Relaxed crystal structures

Ca2GdTaO6 (P21/c), relaxed in r2SCAN:
{"group": "P2_1/c", "cell": {"a": 5.603, "b": 5.855, "c": 9.844, "beta": 124.63}, "sites": [["Ca", "4e", 0.2603, 0.0545, 0.7452], ["Gd", "2a", 0, 0, 0], ["Ta", "2d", 0.5, 0, 0.5], ["O", "4e", 0.1523, 0.0538, 0.2695], ["O", "4e", 0.2654, 0.6795, 0.0551], ["O", "4e", 0.3962, 0.2161, 0.0699]]}

GdScO3 (Pnma), relaxed in HSE06:
{"group": "Pnma", "cell": {"a": 5.737, "b": 7.953, "c": 5.477}, "sites": [["Gd", "4c", 0.0593, 0.25, 0.4816], ["Sc", "4a", 0, 0, 0], ["O", "4c", 0.4491, 0.25, 0.622], ["O", "8d", 0.1964, 0.5642, 0.6944]]}
